Relaxed structures: P4/nmm SmSF(001) on Fm-3m Na2S(111)

6 cells of SmSF(001) on 5 of Na2S(111), with [010] along [1-21]; the film is strained by +2.6% and −1.3% in the plane and −0.3% along its normal. The learned potential PET-MAD placed the film on the substrate, for up to three pairs of terminations. DFT then relaxed up to 6 Å on each side of the interface, with the rest of the substrate held and the rest of the film rigid, and the same atoms of each slab alone.

The interface (36 F, 50 Na, 61 S and 36 Sm atoms), relaxed in r2SCAN+rVV10:
183
Lattice="0 7.9313 0 -11.4478 -3.9656 0 0 0 51.2" pbc="T T F"
Na -9.153 -2.644 6.806
Na -11.443 1.322 6.806
Na -6.863 1.322 6.806
Na -2.284 1.322 6.806
Na -4.574 5.288 6.806
S -11.44 -1.32 7.659
S -6.861 -1.32 7.659
S -9.15 2.645 7.659
S -4.571 2.645 7.659
S -2.282 6.611 7.659
Na -11.437 -3.96 8.636
Na -9.147 0.006 8.636
Na -4.568 0.006 8.636
Na -6.858 3.972 8.636
Na -2.278 3.972 8.636
Na -6.875 -1.325 10.489
Na -9.164 2.64 10.489
Na -4.585 2.64 10.489
Na -0.006 2.64 10.489
Na -2.296 6.606 10.489
S -9.158 0 11.42
S -4.579 0 11.42
S 0 0 11.42
S -6.869 3.966 11.42
S -2.29 3.966 11.42
Na -9.158 -2.644 12.355
Na -6.869 1.322 12.355
Na -2.29 1.322 12.355
Na -4.579 5.287 12.355
Na 0 5.287 12.355
Na -9.158 0 14.224
Na -4.579 0 14.224
Na 0 0 14.224
Na -6.869 3.966 14.224
Na -2.29 3.966 14.224
S -9.158 -2.644 15.159
S -6.869 1.322 15.159
S -2.29 1.322 15.159
S -4.579 5.287 15.159
S 0 5.287 15.159
Na -6.869 -1.322 16.094
Na -9.158 2.644 16.094
Na -4.579 2.644 16.094
Na 0 2.644 16.094
Na -2.29 6.609 16.094
Na -9.158 -2.644 17.963
Na -6.869 1.322 17.963
Na -2.29 1.322 17.963
Na -4.579 5.287 17.963
Na 0 5.287 17.963
S -6.88 -1.326 18.899
S -9.147 2.64 18.899
S -4.572 2.648 18.904
S -0.009 2.647 18.903
S -2.289 6.602 18.899
Na -9.175 -0.004 19.847
Na -4.588 -0.002 19.822
Na -11.438 3.964 19.823
Na -6.853 3.962 19.85
Na -2.291 3.964 19.866
Na -6.883 -1.319 21.698
Na -9.145 2.645 21.699
Na -4.567 2.628 21.722
Na -0.015 2.628 21.72
Na -2.29 6.631 21.695
S -4.602 -0.005 22.604
S -11.425 3.961 22.608
S -9.199 -0.01 22.678
S -6.832 3.956 22.686
S -2.293 3.955 22.746
Na -4.569 5.323 23.421
Na -0.014 5.322 23.422
Na -9.133 -2.624 23.47
Na -6.896 1.341 23.477
Na -2.288 1.34 23.544
S -4.217 1.718 26.039
S -0.43 1.718 26.04
S -8.063 -2.24 26.073
S -8.03 1.725 26.07
S -4.236 5.71 26.11
S -0.408 5.709 26.108
Sm -9.953 -0.262 26.935
Sm -6.14 3.703 26.93
Sm -2.323 3.703 26.899
Sm -6.135 -0.255 26.999
Sm -2.322 -0.251 27.033
Sm -9.958 3.709 26.994
F -9.963 -2.243 28.529
F -8.054 -0.259 28.499
F -4.236 -0.251 28.516
F -9.944 1.726 28.532
F -6.13 1.723 28.53
F -2.322 1.723 28.534
F -8.039 3.706 28.498
F -4.229 3.703 28.488
F -0.417 3.703 28.488
F -6.148 5.692 28.533
F -2.322 5.694 28.537
F -0.409 7.68 28.515
Sm -8.048 -2.242 30.059
Sm -8.044 1.724 30.059
Sm -4.23 1.734 30.061
Sm -0.415 1.734 30.062
Sm -4.231 5.68 30.057
Sm -0.413 5.681 30.057
S -9.954 -0.259 30.907
S -6.138 -0.259 30.907
S -2.322 -0.259 30.907
S -9.954 3.707 30.907
S -6.138 3.707 30.907
S -2.322 3.707 30.907
S -8.046 -2.242 32.922
S -8.046 1.724 32.922
S -4.231 1.724 32.922
S -0.415 1.724 32.922
S -4.231 5.689 32.922
S -0.415 5.689 32.922
Sm -9.955 -0.259 33.772
Sm -6.139 -0.259 33.772
Sm -2.323 -0.259 33.772
Sm -9.955 3.706 33.772
Sm -6.139 3.706 33.772
Sm -2.323 3.706 33.772
F -8.047 -0.259 35.301
F -4.231 -0.259 35.301
F -8.047 3.706 35.301
F -4.231 3.706 35.301
F -0.415 3.706 35.301
F -0.415 7.672 35.301
F -9.954 -2.242 35.359
F -9.954 1.723 35.359
F -6.138 1.723 35.359
F -2.322 1.723 35.359
F -6.138 5.689 35.359
F -2.322 5.689 35.359
Sm -8.046 -2.242 36.887
Sm -8.046 1.724 36.887
Sm -4.231 1.724 36.887
Sm -0.414 1.724 36.887
Sm -4.231 5.689 36.887
Sm -0.414 5.689 36.887
S -9.954 -0.259 37.738
S -6.138 -0.259 37.738
S -2.322 -0.259 37.738
S -9.954 3.707 37.738
S -6.138 3.707 37.738
S -2.322 3.707 37.738
S -8.046 -2.242 39.753
S -8.046 1.724 39.753
S -4.231 1.724 39.753
S -0.415 1.724 39.753
S -4.231 5.689 39.753
S -0.415 5.689 39.753
Sm -9.956 -0.259 40.546
Sm -6.14 -0.259 40.546
Sm -2.325 -0.259 40.546
Sm -9.956 3.706 40.546
Sm -6.14 3.706 40.546
Sm -2.325 3.706 40.546
F -8.041 -0.259 42.038
F -4.225 -0.259 42.038
F -8.041 3.707 42.038
F -4.225 3.707 42.038
F -0.409 3.707 42.038
F -0.409 7.672 42.038
F -9.951 -2.243 42.089
F -9.951 1.723 42.089
F -6.135 1.723 42.089
F -2.319 1.723 42.089
F -6.135 5.688 42.089
F -2.319 5.688 42.089
Sm -8.041 -2.247 43.562
Sm -8.041 1.718 43.562
Sm -4.225 1.718 43.562
Sm -0.409 1.718 43.562
Sm -4.225 5.684 43.562
Sm -0.409 5.684 43.562
S -9.951 -0.259 44.48
S -6.135 -0.259 44.48
S -2.319 -0.259 44.48
S -9.951 3.707 44.48
S -6.135 3.707 44.48
S -2.319 3.707 44.48

The strained slab of P4/nmm SmSF(001) alone (36 F, 36 S and 36 Sm atoms), relaxed in r2SCAN+rVV10:
108
Lattice="0 7.9313 0 -11.4478 -3.9656 0 0 0 32" pbc="T T F"
S -8.047 -2.253 6.712
S -8.047 1.712 6.712
S -4.231 1.712 6.712
S -0.415 1.713 6.712
S -4.231 5.678 6.712
S -0.415 5.678 6.712
Sm -9.955 -0.27 7.648
Sm -6.139 -0.271 7.648
Sm -2.323 -0.27 7.648
Sm -9.955 3.696 7.648
Sm -6.139 3.695 7.648
Sm -2.323 3.695 7.648
F -9.955 -2.254 9.21
F -8.047 -0.271 9.175
F -4.231 -0.271 9.175
F -9.955 1.712 9.21
F -6.139 1.712 9.21
F -2.323 1.712 9.21
F -8.047 3.695 9.175
F -4.231 3.695 9.175
F -0.415 3.695 9.175
F -6.139 5.678 9.21
F -2.323 5.678 9.21
F -0.415 7.661 9.175
Sm -8.047 -2.253 10.735
Sm -8.047 1.712 10.735
Sm -4.231 1.712 10.735
Sm -0.415 1.712 10.735
Sm -4.231 5.678 10.735
Sm -0.415 5.678 10.735
S -9.955 -0.27 11.579
S -6.139 -0.27 11.579
S -2.323 -0.27 11.579
S -9.955 3.695 11.579
S -6.139 3.695 11.579
S -2.323 3.695 11.579
S -8.047 -2.254 13.595
S -8.047 1.712 13.595
S -4.231 1.712 13.595
S -0.415 1.712 13.595
S -4.231 5.678 13.595
S -0.415 5.678 13.595
Sm -9.955 -0.271 14.445
Sm -6.139 -0.271 14.445
Sm -2.323 -0.271 14.445
Sm -9.955 3.695 14.445
Sm -6.139 3.695 14.445
Sm -2.323 3.695 14.445
F -9.955 -2.254 16.031
F -8.048 -0.271 15.974
F -4.232 -0.271 15.974
F -9.955 1.712 16.031
F -6.139 1.712 16.031
F -2.323 1.712 16.031
F -8.048 3.695 15.974
F -4.232 3.695 15.974
F -0.416 3.695 15.974
F -6.139 5.677 16.031
F -2.323 5.677 16.031
F -0.416 7.66 15.974
Sm -8.047 -2.254 17.56
Sm -8.047 1.712 17.56
Sm -4.231 1.712 17.56
Sm -0.415 1.712 17.56
Sm -4.231 5.678 17.56
Sm -0.415 5.678 17.56
S -9.955 -0.27 18.411
S -6.139 -0.27 18.411
S -2.323 -0.27 18.411
S -9.955 3.695 18.411
S -6.139 3.695 18.411
S -2.323 3.695 18.411
S -8.047 -2.254 20.426
S -8.047 1.712 20.426
S -4.231 1.712 20.426
S -0.415 1.712 20.426
S -4.231 5.678 20.426
S -0.415 5.678 20.426
Sm -9.957 -0.271 21.219
Sm -6.141 -0.271 21.219
Sm -2.325 -0.271 21.219
Sm -9.957 3.695 21.219
Sm -6.141 3.695 21.219
Sm -2.325 3.695 21.219
F -8.042 -0.271 22.71
F -4.226 -0.271 22.71
F -8.042 3.695 22.71
F -4.226 3.695 22.71
F -0.41 3.695 22.71
F -0.41 7.661 22.71
F -9.952 -2.255 22.762
F -9.952 1.711 22.762
F -6.136 1.711 22.762
F -2.32 1.711 22.762
F -6.136 5.677 22.762
F -2.32 5.677 22.762
Sm -8.041 -2.259 24.235
Sm -8.041 1.706 24.235
Sm -4.225 1.706 24.235
Sm -0.409 1.706 24.235
Sm -4.225 5.672 24.235
Sm -0.409 5.672 24.235
S -9.951 -0.271 25.152
S -6.135 -0.271 25.152
S -2.319 -0.271 25.152
S -9.951 3.695 25.152
S -6.135 3.695 25.152
S -2.319 3.695 25.152
